Relaxed point defects in CdSiN2 (Pna21)

Each is one defect in a periodic cell, named by the atoms that it adds and removes. Nearby atoms may have rearranged, and its site needn't be the most stable one. Unless it was free, the lattice is the bulk crystal's, which may come from another functional.

One interstitial Cl atom (Cd16ClN32Si16, charge -1), loosely relaxed in r2SCAN:
65
Lattice="-5.3795 -6.7139 5.25 5.3795 -6.7139 5.25 -5.3795 6.7139 5.25" pbc="T T T"
N -1.923 2.21 2.33
Cd -0.471 -0.812 2.644
N -0.286 -3.715 4.351
N -2.868 0.604 4.479
N -3.271 -2.177 4.901
N -0.68 -1.048 4.921
N -3.722 4.485 4.867
Cd -4.997 -5.962 5.194
Cd -2.274 -4.318 5.228
Cd -2.288 2.634 5.244
Si -4.927 -2.493 5.265
Si 0.286 -2.409 5.302
Cd -5.013 0.891 5.288
Si -5.296 4.187 5.326
Si -2.343 -0.78 5.356
Cd 1.107 -4.902 5.587
N -2.505 -7.385 6.952
N 2.787 -7.194 7.05
N -5.125 -2.872 6.952
N 0.142 -2.792 7.022
N -5.33 3.91 7.033
N -2.516 -0.505 7.062
N -4.675 -5.678 7.382
N -2.032 -4.569 7.455
N -7.453 2.179 7.532
N -2.001 2.261 7.494
N -4.714 1.186 7.551
N 0.731 -5.426 7.74
Cd -0.366 -7.515 7.823
Si -3.013 -5.979 7.844
Cd -3.197 -9.273 7.891
Cd 2.28 -9.232 7.897
Si -5.578 -4.277 7.893
Cd -3.068 -2.553 7.911
Cd -5.76 -0.872 7.912
Si -3.021 0.908 7.941
Si -5.784 2.526 7.939
Si 2.383 -5.823 8.03
Si -0.419 -4.159 7.985
Cd -0.447 -0.829 7.979
N -2.841 -6.261 9.55
N -5.104 -4.122 9.528
N -0.015 -10.579 9.551
N -8.334 0.402 9.582
N -2.744 0.708 9.645
N -0.479 -3.889 9.692
N -6.64 -2.119 9.846
N -0.619 -7.877 10.117
N -3.491 -2.069 10.091
N -3.368 -8.942 10.164
N -0.851 -1.128 10.184
Si -5.105 -2.667 10.441
Si -2.308 -7.574 10.506
Cd -2.526 -4.191 10.512
Si -7.896 -1.045 10.476
Cl -5.649 0.028 10.456
Cd -1.906 -10.716 10.585
Cd -4.909 -5.969 10.561
Si -2.486 -0.737 10.567
N -2.463 -7.272 12.214
N -5.143 -2.848 12.18
N -4.725 -5.611 12.759
Si -5.687 -4.189 13.109
Cd -3.078 -9.246 13.209
Si -3.047 -5.936 13.151

One interstitial Cl atom (Cd16ClN32Si16, charge +1), loosely relaxed in r2SCAN:
65
Lattice="-5.3795 -6.7139 5.25 5.3795 -6.7139 5.25 -5.3795 6.7139 5.25" pbc="T T T"
N -1.944 2.291 2.28
Cd 2.067 -2.643 2.646
Cd -0.392 -0.786 2.655
N -0.268 -3.797 4.284
N -2.798 0.586 4.428
N -3.345 -2.182 4.857
N -0.658 -1.116 4.888
Cd -4.973 0.856 5.155
Cd -4.962 -5.86 5.277
Cd -2.294 -4.174 5.276
Cd 3.101 -4.197 5.285
Si -4.99 -2.536 5.303
Si 0.317 -2.5 5.271
Si -2.327 -0.825 5.292
Cd -2.248 2.602 5.262
Si -5.112 4.26 5.264
Cl 0.181 -6.494 6.75
N -2.64 -7.332 6.986
N 2.92 -7.154 7.008
N -5.08 -2.843 7.002
N 0.154 -2.782 6.981
N -2.51 -0.541 6.991
N -5.297 3.957 6.952
N -4.723 1.204 7.441
N -4.688 -5.565 7.505
N -2.003 -4.54 7.503
N -7.466 2.221 7.485
N -2.011 2.234 7.484
N 0.82 -5.346 7.791
Cd -5.836 -0.92 7.755
Si -3.007 0.861 7.846
Si -5.813 2.587 7.822
Cd 2.262 -9.158 7.865
Si -3.029 -5.913 7.906
Si -5.645 -4.183 7.922
Cd -3.055 -2.514 7.933
Cd -0.434 -0.818 7.9
Si 2.525 -5.805 7.994
Si -0.404 -4.068 7.961
Cd -0.892 -8.168 8.143
N -0.191 -10.588 9.61
N -2.874 -6.203 9.619
N -5.511 -3.921 9.625
N -0.307 -3.815 9.649
N -8.253 0.542 9.632
N -2.871 0.586 9.569
Cd -5.086 0.82 9.752
N -3.37 -8.945 10.149
N -8.815 -2.223 10.108
N -6.142 -1.245 10.083
N -0.7 -1.066 10.126
N -3.379 -2.143 10.158
N -0.675 -7.868 10.254
Cd -4.968 -5.886 10.53
Cd -2.368 -4.181 10.514
Si -5.044 -2.53 10.522
Si -7.793 -0.873 10.523
Si -2.369 -0.765 10.538
Si -2.385 -7.556 10.571
N -5.147 -2.913 12.218
N -2.53 -7.255 12.265
N -4.725 -5.623 12.781
Cd -3.133 -9.236 13.14
Si -3.05 -5.879 13.175
Si -5.702 -4.25 13.151

One interstitial Cl atom (Cd16ClN32Si16, charge +3), loosely relaxed in r2SCAN:
65
Lattice="-5.3795 -6.7139 5.25 5.3795 -6.7139 5.25 -5.3795 6.7139 5.25" pbc="T T T"
N -1.954 2.287 2.293
Cd -0.379 -0.799 2.649
Cd 2.09 -2.635 2.652
N -0.295 -3.791 4.28
N -2.825 0.584 4.429
N -3.354 -2.184 4.851
N -0.666 -1.119 4.897
Cd -4.99 0.855 5.17
Cd -4.966 -5.856 5.263
Cd -2.316 -4.171 5.285
Cd 3.109 -4.19 5.293
Si -4.996 -2.532 5.301
Si 0.317 -2.496 5.266
Si -2.34 -0.84 5.295
Cd -2.249 2.602 5.262
Si -5.085 4.259 5.267
Cl 0.159 -6.462 6.733
N -2.6 -7.322 6.995
N 2.92 -7.168 7.009
N -5.08 -2.856 6.992
N 0.162 -2.815 6.971
N -2.504 -0.541 6.991
N -5.264 3.954 6.953
N -4.689 -5.575 7.501
N -2.015 -4.534 7.509
N -4.729 1.193 7.492
N -7.462 2.225 7.478
N -2.015 2.234 7.489
N 0.808 -5.357 7.775
Cd -5.871 -0.963 7.753
Si -2.99 0.855 7.846
Si -5.82 2.603 7.815
Cd 2.263 -9.172 7.867
Si -3.032 -5.905 7.915
Si -5.646 -4.191 7.912
Cd -3.068 -2.503 7.926
Cd -0.42 -0.815 7.888
Si 2.546 -5.822 7.992
Si -0.434 -4.058 7.968
Cd -0.861 -8.169 8.155
N -0.209 -10.576 9.604
N -2.888 -6.2 9.623
N -5.519 -3.904 9.616
N -8.255 0.552 9.634
N -2.86 0.579 9.571
N -0.283 -3.83 9.653
Cd -5.071 0.826 9.735
N -8.79 -2.217 10.111
N -3.374 -2.143 10.147
N -6.121 -1.22 10.08
N -0.691 -1.087 10.12
N -3.373 -8.949 10.154
N -0.678 -7.851 10.27
Cd -4.977 -5.879 10.527
Cd -2.378 -4.181 10.51
Si -5.03 -2.526 10.52
Si -7.789 -0.857 10.521
Si -2.354 -0.785 10.54
Si -2.398 -7.55 10.575
N -5.149 -2.904 12.211
N -2.542 -7.252 12.269
N -4.727 -5.616 12.777
Cd -3.136 -9.235 13.143
Si -5.701 -4.248 13.145
Si -3.052 -5.873 13.177

One interstitial Cl atom (Cd16ClN32Si16, atomic moments summing to 0.8 μB), loosely relaxed in r2SCAN:
65
Lattice="-5.3795 -6.7139 5.25 5.3795 -6.7139 5.25 -5.3795 6.7139 5.25" pbc="T T T"
N -1.978 2.216 2.294
Cd -0.463 -0.823 2.643
N -0.277 -3.728 4.358
N -2.884 0.573 4.445
N -3.281 -2.19 4.914
N -0.68 -1.048 4.912
N -3.61 4.41 4.877
Cd -5.019 -5.943 5.226
Cd -2.276 -4.306 5.231
Si -4.938 -2.497 5.277
Si 0.285 -2.406 5.299
Si -2.343 -0.791 5.341
Cd -4.994 0.878 5.279
Cd -2.276 2.564 5.26
Si -5.232 4.158 5.32
Cd 1.116 -4.914 5.57
N -2.527 -7.357 6.962
N 2.804 -7.219 7.028
N -5.148 -2.866 6.976
N 0.143 -2.795 7.017
N -2.513 -0.508 7.047
N -5.296 3.903 7.028
N -4.695 -5.641 7.435
N -2.038 -4.553 7.461
N -4.702 1.188 7.548
N -7.441 2.181 7.55
N -2 2.26 7.506
N 0.71 -5.457 7.699
Cd -0.383 -7.512 7.842
Cd -5.743 -0.828 7.825
Cd -3.182 -9.27 7.899
Cd 2.281 -9.234 7.914
Si -3.025 -5.947 7.856
Si -5.653 -4.262 7.895
Cd -3.067 -2.547 7.88
Si -3.013 0.895 7.941
Si -5.767 2.527 7.941
Si 2.364 -5.849 7.999
Si -0.414 -4.167 7.969
Cd -0.447 -0.82 7.961
N -0.019 -10.583 9.563
N -2.849 -6.225 9.568
N -5.424 -4.104 9.601
N -8.358 0.412 9.596
N -2.735 0.662 9.64
N -0.42 -3.905 9.679
N -6.535 -1.894 9.843
N -0.632 -7.877 10.128
N -3.466 -2.145 10.083
N -3.372 -8.928 10.159
N -0.793 -1.158 10.171
Cl -5.619 -0.005 10.447
Si -2.319 -7.561 10.514
Cd -2.444 -4.201 10.546
Si -5.083 -2.669 10.478
Si -7.925 -1 10.5
Cd -1.922 -10.706 10.55
Cd -4.895 -5.962 10.558
Si -2.448 -0.784 10.554
N -2.476 -7.266 12.223
N -5.158 -2.833 12.2
N -4.723 -5.6 12.756
Si -5.688 -4.19 13.121
Cd -3.108 -9.237 13.165
Si -3.053 -5.926 13.159

One interstitial Cl atom (Cd16ClN32Si16, charge +2, atomic moments summing to 0.8 μB), loosely relaxed in r2SCAN:
65
Lattice="-5.3795 -6.7139 5.25 5.3795 -6.7139 5.25 -5.3795 6.7139 5.25" pbc="T T T"
N -1.949 2.29 2.284
Cd 2.076 -2.643 2.65
Cd -0.382 -0.795 2.651
N -0.277 -3.798 4.282
N -2.818 0.583 4.426
N -3.351 -2.185 4.853
N -0.664 -1.116 4.89
Cd -4.985 0.855 5.167
Cd -4.963 -5.858 5.272
Cd -2.306 -4.172 5.277
Cd 3.104 -4.192 5.284
Si -4.994 -2.535 5.301
Si 0.317 -2.497 5.264
Si -2.336 -0.836 5.293
Cd -2.248 2.602 5.265
Si -5.096 4.26 5.264
Cl 0.173 -6.48 6.749
N -2.621 -7.326 6.995
N 2.922 -7.163 7.008
N -5.083 -2.846 6.998
N 0.159 -2.802 6.973
N -2.507 -0.541 6.991
N -5.281 3.953 6.951
N -4.691 -5.569 7.506
N -2.012 -4.537 7.505
N -4.725 1.196 7.463
N -7.463 2.222 7.481
N -2.011 2.233 7.485
Cd -5.851 -0.937 7.749
N 0.818 -5.348 7.78
Si -2.996 0.858 7.848
Si -5.817 2.593 7.819
Cd 2.263 -9.167 7.867
Si -3.033 -5.909 7.913
Si -5.646 -4.184 7.917
Cd -3.065 -2.507 7.93
Cd -0.426 -0.814 7.892
Si 2.546 -5.815 7.99
Si -0.427 -4.057 7.964
Cd -0.884 -8.17 8.149
N -0.199 -10.585 9.609
N -2.881 -6.2 9.623
N -5.52 -3.908 9.621
N -0.294 -3.825 9.65
N -8.252 0.546 9.635
N -2.869 0.583 9.572
Cd -5.083 0.819 9.737
N -3.372 -8.946 10.15
N -8.799 -2.22 10.109
N -6.127 -1.226 10.091
N -0.694 -1.078 10.119
N -3.374 -2.145 10.154
N -0.676 -7.859 10.259
Cd -4.973 -5.881 10.528
Cd -2.375 -4.181 10.515
Si -5.035 -2.528 10.525
Si -7.792 -0.863 10.527
Si -2.36 -0.776 10.538
Si -2.391 -7.553 10.574
N -5.148 -2.905 12.218
N -2.536 -7.255 12.269
N -4.724 -5.619 12.778
Cd -3.132 -9.234 13.141
Si -5.699 -4.249 13.149
Si -3.05 -5.876 13.177
